Relaxed structures from a DFT study of Sc substituting for Al at the asymmetric 35.4° grain boundary (1 -4 1)/(-11 -4 5) (Σ27) in L12 Al3Sc

They can include metastable forms and reference structures, such as a clean host or a free molecule. Learned potentials proposed many of the starting structures, and made any amorphous part.

A form of the boundary (Al287Sc101), relaxed in r2SCAN:
388
Lattice="13.5538 0 0.0001 -6.1608 15.6828 0.011 1.3743 -4.0207 32.1447" pbc="T T T"
Sc 6.777 0 0
Sc -1.845 10.454 0.015
Al -0.613 13.064 0.033
Al -0.616 1.886 0.461
Al 0.612 4.5 0.463
Al 1.849 7.109 0.491
Al 3.086 9.725 0.503
Al 4.326 12.346 0.502
Al 5.55 14.957 0.5
Al 4.304 1.153 0.917
Sc 5.55 3.78 0.908
Al 6.781 6.394 0.912
Sc 8.015 8.996 0.967
Al -4.314 11.611 0.984
Sc -3.082 14.221 0.969
Al 10.473 3.048 1.414
Al -1.83 5.676 1.433
Al 9.236 0.436 1.452
Al -0.609 8.281 1.511
Al 0.614 10.883 1.509
Al 1.839 13.512 1.489
Sc 1.821 2.316 1.91
Al 3.074 4.933 1.915
Sc 4.32 7.55 1.927
Al 5.552 10.162 1.946
Al -5.564 15.392 1.932
Sc 6.765 12.787 1.979
Al 6.782 1.606 2.372
Al 8.01 4.215 2.375
Al 9.282 6.831 2.379
Al -3.032 9.458 2.422
Al -0.616 14.656 2.413
Al -1.82 12.043 2.458
Sc 11.68 0.877 2.889
Al -0.632 3.489 2.871
Sc 0.616 6.097 2.905
Al 1.865 8.705 2.927
Sc 3.103 11.357 2.9
Al 4.305 13.954 2.952
Al 4.314 2.709 3.245
Al 3.041 0.115 3.317
Al 5.579 5.38 3.298
Al 6.797 7.984 3.365
Al 8.002 10.617 3.383
Al -4.32 13.222 3.387
Sc 10.489 4.645 3.774
Al 9.231 2.036 3.869
Sc 1.839 15.12 3.886
Al -1.788 7.252 4.01
Sc -0.585 9.862 4.03
Al 0.62 12.506 3.969
Al 1.759 3.928 4.303
Al 0.511 1.301 4.356
Al 3.066 6.583 4.38
Al 4.359 9.136 4.368
Al 5.502 11.779 4.414
Al 6.722 14.425 4.422
Al 5.516 0.598 4.711
Sc 9.297 8.45 4.71
Sc 6.764 3.252 4.783
Al 8.095 5.83 4.791
Al -3.052 11.059 4.829
Sc -1.872 13.653 4.84
Al 1.981 10.356 5.149
Al 11.709 2.53 5.3
Al 10.467 -0.105 5.379
Al 4.237 4.289 5.41
Al -0.632 5.127 5.414
Al 3.046 12.987 5.422
Al 0.675 7.605 5.508
Sc 2.938 1.732 5.562
Sc 7.961 12.278 5.747
Sc 5.616 6.84 5.76
Al 6.776 9.515 5.817
Al -4.373 14.876 5.813
Al 9.219 3.64 6.166
Al 7.927 1.067 6.279
Al 10.471 6.084 6.318
Al 0.564 14.188 6.375
Al -0.798 11.503 6.669
Sc 2.104 5.303 6.828
Al 5.457 13.391 6.791
Al 0.321 3.086 6.891
Al 3.265 7.99 6.875
Sc 4.221 10.709 6.876
Al 4.302 -0.288 7.033
Sc 12.947 0.323 6.988
Al 5.348 2.181 6.953
Sc -1.773 8.596 6.981
Al 9.298 10.255 7.003
Al 8.449 7.668 7.191
Al 1.198 9.702 7.399
Al -3.298 12.863 7.436
Al 10.422 1.717 7.501
Al 7.459 5.307 7.544
Sc 9.259 -0.905 7.946
Al 4.971 4.667 7.871
Al 1.62 12.268 7.982
Al 2.678 2.597 8.122
Al 6.844 10.894 8.087
Sc -1.125 5.705 8.444
Al 1.129 7.353 8.478
Sc 7.499 2.671 8.721
Al 10.013 4.215 8.675
Sc 6.013 7.84 8.667
Al -2.43 10.71 8.928
Al 7.571 13.635 8.853
Sc 2.346 -0.206 9.032
Sc -0.911 13.586 8.979
Al 5.038 1.007 9.24
Al 3.557 6.317 9.338
Al 8.688 9.237 9.296
Al -1.151 2.959 9.399
Al 1.275 4.626 9.479
Sc 4.942 12.524 9.518
Al 2.701 10.736 9.737
Al 9.868 1.517 9.947
Al -2.364 8.008 9.929
Sc 0.03 9.599 9.879
Al 7.398 0.023 10.016
Sc 8.73 6.479 10.066
Al 6.273 5.019 10.228
Al -3.633 12.826 10.236
Sc 3.788 3.511 10.444
Sc 12.416 0.308 10.578
Al 1.269 1.967 10.558
Al 5.051 9.825 10.605
Al 7.514 11.388 10.571
Al 2.51 8.318 10.792
Al 9.911 -1.055 10.958
Al 11.154 5.302 11.026
Al 0.036 6.833 10.952
Sc 1.387 13.061 11.052
Al 8.684 3.793 11.192
Al -1.151 11.705 11.31
Al 6.259 2.313 11.377
Al 3.698 0.8 11.555
Al 7.432 8.647 11.578
Sc -3.607 10.173 11.564
Al 1.307 -0.714 11.675
Sc 4.99 7.155 11.724
Al 2.504 5.662 11.885
Al 6.213 13.486 11.902
Sc 0.046 4.155 12.015
Al 11.18 2.61 12.123
Al 3.784 11.961 12.084
Al 1.297 10.478 12.27
Al 6.217 -0.385 12.446
Sc 8.673 1.153 12.439
Al -1.158 8.986 12.4
Al 9.931 7.477 12.53
Al 7.469 5.993 12.666
Sc -2.399 13.841 12.682
Al 5.001 4.499 12.831
Al -4.838 12.352 12.907
Al 2.516 2.977 12.981
Al 0.052 1.471 13.108
Sc 6.243 10.844 13.079
Al 3.766 9.328 13.185
Al 11.172 -0.017 13.296
Sc 1.291 7.819 13.388
Al 8.697 -1.529 13.492
Al -1.173 6.321 13.506
Sc 9.934 4.808 13.618
Al 0.08 12.691 13.658
Al 7.46 3.336 13.804
Sc 4.999 1.822 13.943
Al -2.377 11.2 13.864
Al 8.692 9.666 14.028
Al 2.523 0.328 14.112
Al 6.224 8.166 14.148
Sc 13.628 -1.177 14.28
Al 3.763 6.671 14.308
Al 1.29 5.16 14.469
Al 5 13.011 14.48
Al -1.16 3.66 14.597
Sc 2.539 11.503 14.647
Al 9.935 2.162 14.765
Al 0.077 10.009 14.82
Al 7.45 0.647 14.931
Sc -2.393 8.516 14.964
Al 4.997 -0.838 15.09
Al 8.702 6.996 15.107
Sc 6.23 5.508 15.261
Al -3.622 13.351 15.284
Al 3.763 4.005 15.412
Al 7.471 11.853 15.468
Sc 1.301 2.506 15.571
Al 4.997 10.342 15.626
Al 12.392 0.995 15.71
Al 2.544 8.84 15.779
Sc 9.924 -0.503 15.892
Al 0.061 7.336 15.937
Al 7.464 -1.999 16.074
Al -2.393 5.842 16.074
Al 8.706 4.348 16.21
Sc -1.156 12.187 16.256
Al 6.224 2.845 16.368
Al -3.625 10.689 16.437
Al 3.77 1.343 16.521
Sc 7.467 9.179 16.576
Al 1.296 -0.168 16.68
Al 5.004 7.68 16.735
Al 12.389 -1.666 16.863
Sc 2.537 6.177 16.887
Al 0.065 4.689 17.04
Al 3.77 12.523 17.058
Sc 11.161 3.169 17.183
Al 1.317 11.038 17.216
Al 8.69 1.676 17.327
Al -1.167 9.523 17.383
Sc 6.228 0.182 17.5
Al 9.928 8.024 17.55
Al 3.767 -1.327 17.668
Al 7.477 6.525 17.678
Al 5.004 5.014 17.84
Sc -4.86 12.862 17.867
Al 2.544 3.518 18
Al 6.245 11.357 18.035
Al 0.075 2.018 18.119
Sc 3.769 9.863 18.204
Al 11.144 0.484 18.283
Al 1.307 8.348 18.344
Al 8.688 -1.007 18.49
Sc -1.167 6.877 18.53
Al 9.94 5.364 18.641
Al 0.07 13.213 18.655
Sc 7.476 3.866 18.76
Al -2.405 11.702 18.851
Al 5.001 2.357 18.962
Al 8.715 10.214 19.04
Sc 2.524 0.841 19.069
Al 13.605 -0.668 19.24
Al 6.252 8.708 19.167
Al 3.767 7.185 19.316
Sc 11.166 -2.157 19.466
Al 1.299 5.692 19.481
Al -1.163 4.208 19.617
Al 9.925 2.699 19.748
Sc 0.094 10.532 19.709
Al 2.55 12.07 19.702
Al 7.471 1.207 19.878
Al -2.412 9.075 20.025
Al 4.983 -0.276 20.063
Sc 8.721 7.53 20.132
Al 2.554 -1.802 20.246
Al 6.264 6.022 20.263
Sc 3.777 4.53 20.424
Al 7.46 12.398 20.472
Sc 12.374 1.512 20.583
Al 1.335 3.038 20.569
Al 5.069 10.885 20.593
Al 9.919 -0.021 20.838
Al 2.509 9.372 20.771
Al 0.083 7.892 20.956
Sc 7.38 -1.376 21.096
Al -2.387 6.383 21.122
Al 8.731 4.852 21.196
Al -1.144 12.74 21.19
Al 6.258 3.367 21.355
Al 3.716 1.859 21.542
Al 1.253 0.297 21.576
Al 7.498 9.717 21.59
Sc -3.649 11.377 21.569
Sc 4.979 8.173 21.703
Al 12.4 -1.141 21.911
Al 2.494 6.666 21.919
Sc 0.038 5.206 22.082
Al 1.369 11.662 22.131
Al 11.131 3.677 22.218
Al -1.101 10.167 22.201
Sc 8.737 2.086 22.269
Al 6.067 0.948 22.411
Sc 3.825 -0.839 22.63
Al 7.492 7.059 22.669
Al 9.918 8.726 22.748
Al 5.21 5.368 22.809
Al 0.079 2.448 22.851
Al 3.73 10.677 22.907
Sc 6.422 11.89 23.115
Sc 9.678 -1.901 23.169
Al 11.198 0.975 23.219
Al 1.196 -1.95 23.294
Sc 1.268 9.014 23.427
Sc 2.755 3.845 23.48
Al -1.246 7.47 23.472
Al 7.638 4.332 23.669
Sc 9.892 5.98 23.704
Al 6.089 9.088 24.025
Al 1.923 0.791 24.061
Al 7.147 -0.583 24.165
Sc -0.492 12.59 24.201
Al 3.797 7.017 24.276
Al 1.309 6.377 24.604
Al -1.655 9.968 24.647
Al 12.065 -1.178 24.712
Al 7.57 1.983 24.748
Al 0.318 4.017 24.957
Al -0.531 1.43 25.144
Al 4.466 11.973 25.114
Sc 10.541 3.089 25.167
Al 3.419 9.504 25.194
Sc -4.18 11.362 25.16
Sc 4.547 0.975 25.271
Al 5.502 3.694 25.272
Sc 6.663 6.382 25.32
Al 8.447 8.599 25.256
Al 3.311 -1.706 25.356
Al 9.566 0.182 25.479
Al 8.203 -2.504 25.773
Al -1.704 5.601 25.83
Al 0.84 10.618 25.869
Al -0.451 8.045 25.981
Al 13.14 -3.191 26.335
Al 1.991 2.17 26.33
Sc 0.807 -0.593 26.401
Sc 3.151 4.845 26.388
Al 8.092 4.079 26.64
Sc 5.83 9.953 26.586
Al 5.721 -1.302 26.726
Al 9.4 6.558 26.733
Al 4.531 7.396 26.737
Al -2.942 9.155 26.847
Al -1.699 11.789 26.768
Al 6.786 1.329 26.998
Sc 10.639 -1.969 27.307
Al 11.819 0.625 27.318
Sc -0.53 3.235 27.437
Al 0.672 5.855 27.356
Sc 2.003 8.433 27.365
Al 3.252 11.087 27.436
Al 2.045 -2.74 27.726
Al 3.265 -0.094 27.733
Al 4.409 2.548 27.78
Al 5.701 5.102 27.767
Al 7.008 7.757 27.844
Al 8.257 10.384 27.791
Sc 9.352 1.823 28.117
Al 10.556 4.433 28.138
Al 8.147 -0.821 28.178
Sc 6.928 -3.436 28.262
Al -0.464 9.649 28.278
Sc -1.722 7.04 28.373
Al 13.087 -1.537 28.761
Al 0.765 1.068 28.765
Al 1.97 3.701 28.783
Al 3.189 6.305 28.85
Al 5.727 11.57 28.831
Al 4.454 8.975 28.902
Al 4.462 -2.27 29.196
Sc 5.664 0.327 29.248
Al 6.902 2.98 29.22
Sc 8.151 5.588 29.242
Al 9.399 8.196 29.276
Sc -2.913 10.808 29.259
Al 9.384 -2.971 29.734
Al 10.588 -0.358 29.69
Al 11.799 2.227 29.725
Al -0.514 4.854 29.769
Al 0.757 7.47 29.772
Al 1.986 10.079 29.776
Al 14.331 -3.707 30.216
Sc 2.002 -1.102 30.169
Al 3.216 1.523 30.201
Sc 4.448 4.135 30.22
Al 5.693 6.751 30.232
Sc 6.946 9.369 30.237
Al 8.153 0.802 30.639
Al 9.376 3.404 30.637
Al 6.928 -1.827 30.659
Al 10.598 6.009 30.715
Al -1.705 8.636 30.734
Al -0.468 11.248 30.695
Sc 11.849 -2.536 31.179
Al 13.081 0.074 31.164
Sc 0.752 2.689 31.18
Al 1.987 5.291 31.236
Sc 3.217 7.905 31.24
Al 4.464 10.532 31.23
Al 3.218 -3.272 31.648
Al 4.441 -0.661 31.645
Al 5.682 1.96 31.645
Al 6.918 4.576 31.656
Al 8.155 7.185 31.684
Al 9.383 9.799 31.687
Al 9.38 -1.379 32.114
Sc 10.612 1.231 32.132
Al -1.706 3.821 32.145

A form of the boundary (Al287Sc101), relaxed in r2SCAN:
388
Lattice="13.5538 0 -0.004 -6.1608 15.6828 -0.0036 0.9124 -3.7403 32.1855" pbc="T T T"
Sc 6.777 0 0
Al 8.01 2.621 0.011
Sc 9.234 5.234 0.018
Al -3.08 7.841 0
Al -0.618 1.891 0.48
Al 0.61 4.489 0.484
Al 1.849 7.094 0.484
Al 3.092 9.728 0.465
Al 4.331 12.346 0.465
Al 5.555 14.963 0.483
Al 4.308 1.156 0.968
Sc 5.546 3.778 0.958
Al 6.777 6.397 0.957
Sc 8.011 9.006 0.97
Al -4.314 11.626 0.957
Sc -3.082 14.239 0.973
Al 9.252 0.442 1.45
Al 10.471 3.048 1.447
Al -0.62 8.254 1.449
Al 0.617 10.893 1.43
Al 1.862 13.512 1.428
Al -1.846 5.661 1.456
Sc 1.825 2.316 1.935
Sc 4.307 7.553 1.938
Al 5.551 10.172 1.924
Al 3.074 4.924 1.975
Sc 6.774 12.805 1.964
Al -5.543 15.402 1.963
Al 6.796 1.619 2.423
Al 8 4.209 2.444
Al 9.249 6.825 2.413
Al -3.07 9.452 2.39
Al -1.85 12.048 2.401
Al -0.608 14.641 2.391
Sc 3.1 11.332 2.844
Sc 11.709 0.886 2.894
Al -0.633 3.478 2.947
Sc 0.595 6.088 2.9
Al 1.85 8.687 2.87
Al 4.318 13.959 2.914
Al 4.31 2.709 3.328
Al 5.589 5.398 3.335
Al 3.06 0.148 3.419
Al 6.774 8.003 3.377
Al 7.998 10.637 3.372
Al -4.307 13.244 3.388
Sc 10.46 4.637 3.835
Sc -0.614 9.819 3.804
Al 0.631 12.499 3.817
Sc 1.873 15.134 3.837
Al 9.243 2.038 3.938
Al -1.836 7.255 3.988
Al 4.316 9.154 4.342
Al 0.605 1.328 4.443
Al 1.745 3.884 4.365
Al 3.01 6.607 4.377
Al 5.499 11.788 4.378
Al 6.774 14.464 4.417
Al 5.542 0.53 4.65
Sc 9.253 8.474 4.727
Al -3.048 11.04 4.803
Sc -1.847 13.649 4.841
Sc 6.737 3.237 4.938
Al 8.049 5.842 4.877
Al 1.882 10.271 5.121
Al 3.054 12.963 5.251
Al 10.525 -0.126 5.365
Al 11.66 2.476 5.359
Al 4.172 4.404 5.365
Al -0.682 5.18 5.404
Al 0.626 7.662 5.463
Sc 7.963 12.326 5.734
Sc 5.526 6.945 5.764
Al 6.73 9.58 5.821
Sc 3.195 1.731 5.86
Al -4.315 14.9 5.921
Al -0.58 11.418 6.036
Al 9.243 3.658 6.304
Al 10.43 6.207 6.315
Al 0.706 14.219 6.317
Al 8.418 0.989 6.551
Al 5.387 13.374 6.748
Sc 2.011 5.316 6.85
Sc 4.165 10.748 6.823
Al 3.133 8.076 6.855
Sc 12.962 0.359 7.041
Al 5.94 1.504 6.974
Sc -1.712 8.776 6.96
Al 9.207 10.245 6.991
Al -0.028 3.277 7.064
Al 8.303 7.682 7.214
Al 4.525 -0.658 7.398
Al -3.205 12.721 7.366
Al 7.134 5.381 7.561
Al 1.205 10.065 7.566
Al 4.75 3.998 7.829
Al 2.493 13.092 7.991
Al 6.761 11.046 8.058
Al 10.321 -0.363 8.224
Al 2.194 2.643 8.279
Al 0.986 7.49 8.393
Sc -1.291 5.869 8.484
Sc -0.402 12.515 8.501
Al 9.833 4.406 8.721
Sc 5.839 8.167 8.664
Sc 7.336 2.94 8.81
Al 7.468 13.735 8.912
Al -2.649 10.661 9.033
Sc 7.361 -0.17 9.106
Sc 2.213 -0.142 9.067
Al 4.678 1.453 9.154
Al 3.539 6.349 9.191
Al 8.507 9.328 9.319
Al -1.357 3.15 9.495
Al 1.09 4.804 9.519
Sc 4.837 12.636 9.54
Al 9.769 1.791 9.705
Al 2.37 11.05 9.72
Sc -0.166 9.573 9.944
Al -2.607 8.078 9.96
Al 5.964 5.166 10.149
Sc 8.451 6.58 10.101
Al 4.783 -1.155 10.203
Al -3.781 12.87 10.234
Sc 3.511 3.654 10.519
Sc 12.191 0.443 10.59
Al 1.038 2.055 10.633
Al 7.301 11.464 10.602
Al 2.357 8.44 10.695
Al 4.743 9.973 10.659
Al 9.682 -0.941 10.961
Al -0.172 6.934 10.975
Al 10.938 5.436 11.054
Al 8.466 3.929 11.224
Sc 1.073 13.236 11.167
Al -1.386 11.777 11.299
Al 6.012 2.418 11.362
Al 3.485 0.932 11.591
Al 7.191 8.769 11.589
Sc -3.841 10.281 11.62
Al 1.074 -0.6 11.702
Sc 4.766 7.277 11.708
Al 2.291 5.815 11.894
Al 6.002 13.612 11.921
Sc -0.167 4.282 12.046
Al 10.939 2.732 12.124
Al 3.547 12.113 12.089
Sc 8.454 1.256 12.317
Al 1.082 10.602 12.282
Al -1.398 9.092 12.441
Al 5.997 -0.206 12.477
Al 9.685 7.591 12.561
Al 7.223 6.108 12.68
Sc -2.643 13.958 12.735
Al 4.769 4.631 12.85
Al -5.075 12.462 12.939
Al 2.279 3.113 13.03
Al -0.189 1.589 13.135
Sc 5.999 10.969 13.093
Al 3.534 9.448 13.202
Al 10.924 0.106 13.295
Sc 1.066 7.951 13.384
Al 8.454 -1.382 13.524
Al -1.4 6.442 13.529
Sc 9.697 4.935 13.64
Al -0.174 12.802 13.701
Al 7.237 3.446 13.804
Al -2.615 11.305 13.909
Sc 4.766 1.962 13.964
Al 2.286 0.458 14.135
Al 8.447 9.782 14.062
Al 5.989 8.285 14.16
Sc 13.389 -1.054 14.297
Al 3.533 6.8 14.32
Al 1.067 5.293 14.486
Al 4.757 13.135 14.492
Al -1.397 3.783 14.61
Al 9.702 2.276 14.747
Sc 2.3 11.629 14.662
Al 7.235 0.793 14.932
Al -0.158 10.125 14.855
Sc -2.635 8.632 14.999
Al 4.77 -0.7 15.109
Al 8.459 7.114 15.124
Sc 5.994 5.627 15.279
Al -3.86 13.479 15.316
Al 3.533 4.134 15.442
Al 7.227 11.974 15.485
Sc 1.066 2.635 15.591
Al 4.757 10.46 15.634
Al 12.153 1.121 15.724
Al 2.298 8.962 15.798
Sc 9.689 -0.38 15.906
Al -0.169 7.468 15.96
Al 10.925 5.966 16.088
Al 1.068 13.807 16.089
Al 8.465 4.463 16.225
Sc -1.393 12.312 16.278
Al 5.998 2.969 16.387
Al -3.857 10.81 16.461
Al 3.539 1.471 16.55
Sc 7.23 9.297 16.593
Al 1.069 -0.042 16.7
Al 4.763 7.797 16.743
Al 12.156 -1.547 16.869
Sc 2.302 6.304 16.906
Al -0.163 4.817 17.06
Al 3.526 12.631 17.076
Sc 10.931 3.3 17.186
Al 8.454 1.807 17.329
Al 1.061 11.138 17.253
Al -1.406 9.655 17.438
Sc 5.996 0.303 17.523
Al 9.693 8.148 17.575
Al 3.539 -1.203 17.693
Al 7.229 6.638 17.699
Al 4.763 5.132 17.864
Sc -5.093 12.985 17.888
Al 2.307 3.646 18.025
Al 6.01 11.474 18.05
Al -0.152 2.149 18.122
Sc 3.53 9.969 18.221
Al 10.911 0.626 18.275
Al 1.058 8.485 18.38
Al 8.47 -0.87 18.484
Sc -1.401 6.996 18.544
Al 9.696 5.489 18.656
Al -0.158 13.313 18.661
Sc 7.23 3.981 18.8
Al -2.628 11.825 18.89
Al 4.762 2.483 18.982
Al 8.485 10.342 19.049
Sc 2.297 0.962 19.091
Al 13.371 -0.531 19.246
Al 6.017 8.818 19.154
Al 3.526 7.3 19.334
Sc 10.939 -2.026 19.449
Al 1.073 5.824 19.505
Al -1.389 4.341 19.624
Al 9.694 2.84 19.744
Al 2.299 12.138 19.708
Al 7.214 1.33 19.902
Sc -0.158 10.675 19.867
Al 4.749 -0.182 20.095
Sc 8.463 7.649 20.138
Al -2.643 9.199 20.061
Al 2.294 -1.681 20.263
Al 6.005 6.117 20.29
Sc 3.53 4.655 20.477
Al 7.222 12.532 20.483
Sc 12.137 1.65 20.565
Al 1.105 3.163 20.595
Al 4.81 10.999 20.594
Al 2.284 9.513 20.822
Al 9.681 0.154 20.885
Sc 7.223 -1.305 21.017
Al -0.17 8.003 20.961
Al -2.642 6.496 21.13
Al 8.468 4.998 21.209
Al -1.386 12.872 21.224
Al 3.553 1.959 21.525
Al 5.939 3.492 21.49
Al 0.995 0.468 21.583
Al 7.258 9.876 21.552
Sc -3.895 11.489 21.595
Sc 4.785 8.277 21.666
Al 12.077 -0.938 21.951
Al 2.332 6.766 22.035
Al 3.513 13.086 21.982
Sc -0.155 5.352 22.083
Sc 8.462 2.359 22.24
Al 10.903 3.853 22.225
Al 5.926 0.881 22.465
Al -1.473 10.141 22.479
Sc 3.459 -0.704 22.644
Al 7.206 7.128 22.665
Al 9.653 8.782 22.689
Al -0.211 2.603 22.866
Al 4.757 5.583 22.994
Al 3.618 10.479 23.03
Sc 0.935 12.102 23.078
Sc 6.083 12.073 23.117
Al 10.945 1.27 23.151
Al 0.828 -1.803 23.272
Sc 0.959 8.991 23.374
Sc 2.457 3.765 23.52
Al -1.537 7.525 23.464
Sc 8.698 -0.584 23.684
Sc 9.587 6.062 23.701
Al 7.31 4.442 23.792
Al 6.102 9.288 23.906
Al -2.025 12.294 23.96
Al 1.535 0.885 24.127
Al 5.803 -1.16 24.193
Al 3.546 7.933 24.355
Al 7.091 1.867 24.618
Al 1.162 6.55 24.623
Al 11.501 -0.789 24.819
Al 3.771 12.59 24.787
Al -0.007 4.25 24.971
Al 8.324 8.655 25.12
Sc -4.666 11.573 25.144
Al -0.911 1.687 25.193
Sc 10.008 3.156 25.225
Al 2.356 10.428 25.211
Al 5.163 3.855 25.33
Sc 6.285 6.615 25.335
Al 2.909 -1.443 25.437
Sc 4.131 1.183 25.361
Al -0.122 10.942 25.634
Al 7.59 -2.288 25.868
Al -2.134 5.724 25.87
Al -0.947 8.274 25.88
Al 8.876 0.514 26.149
Al 12.611 -2.969 26.264
Sc 5.101 10.201 26.325
Al 1.566 2.352 26.363
Sc 2.769 4.986 26.421
Sc 0.333 -0.394 26.451
Al 7.67 4.27 26.722
Al 8.978 6.751 26.78
Al 4.124 7.527 26.819
Al -3.364 9.455 26.825
Al -2.229 12.057 26.82
Al 5.242 -1.032 26.933
Al 6.414 1.66 27.063
Sc 1.559 8.694 27.246
Sc 10.143 -1.717 27.343
Al 0.247 6.089 27.308
Al 11.344 0.891 27.381
Sc -0.957 3.458 27.458
Al 2.754 11.401 27.534
Al 7.691 10.603 27.741
Al 1.522 -2.533 27.767
Al 2.797 0.143 27.806
Al 3.98 2.777 27.843
Al 5.286 5.325 27.808
Al 6.551 8.048 27.82
Al 10.131 4.677 28.196
Al -0.947 9.893 28.246
Sc 6.423 -3.203 28.347
Sc -2.164 7.294 28.35
Al 7.664 -0.568 28.368
Sc 8.91 2.112 28.38
Al 12.603 -1.313 28.796
Al 0.298 1.295 28.813
Al 1.522 3.928 28.807
Al 2.707 6.533 28.85
Al 5.236 11.784 28.766
Al 3.986 9.223 28.857
Al 8.929 8.453 29.238
Al 3.978 -2.028 29.27
Sc 5.196 0.599 29.34
Al 6.446 3.244 29.315
Sc 7.701 5.844 29.284
Sc -3.413 11.045 29.29
Al 0.296 7.722 29.74
Al 8.904 -2.71 29.794
Al 10.146 -0.116 29.783
Al 11.366 2.48 29.795
Al -0.953 5.106 29.772
Al 1.5 10.312 29.762
Al 13.839 -3.47 30.222
Sc 1.522 -0.873 30.22
Sc 3.989 4.379 30.246
Al 5.222 7.008 30.21
Sc 6.471 9.615 30.25
Al 2.745 1.759 30.261
Al 8.916 3.677 30.736
Al 10.142 6.271 30.728
Al -2.175 8.883 30.737
Al -0.956 11.489 30.735
Al 6.434 -1.58 30.757
Al 7.679 1.038 30.754
Sc 11.378 -2.307 31.211
Al 12.61 0.306 31.227
Sc 0.284 2.925 31.215
Al 1.519 5.534 31.228
Sc 2.75 8.154 31.226
Al 3.988 10.775 31.217
Al 2.741 -3.031 31.701
Al 3.965 -0.414 31.72
Al 5.204 2.203 31.719
Al 6.447 4.837 31.7
Al 7.686 7.443 31.701
Al 8.914 10.04 31.704
Sc -0.939 6.698 32.167
Al 0.286 9.311 32.174
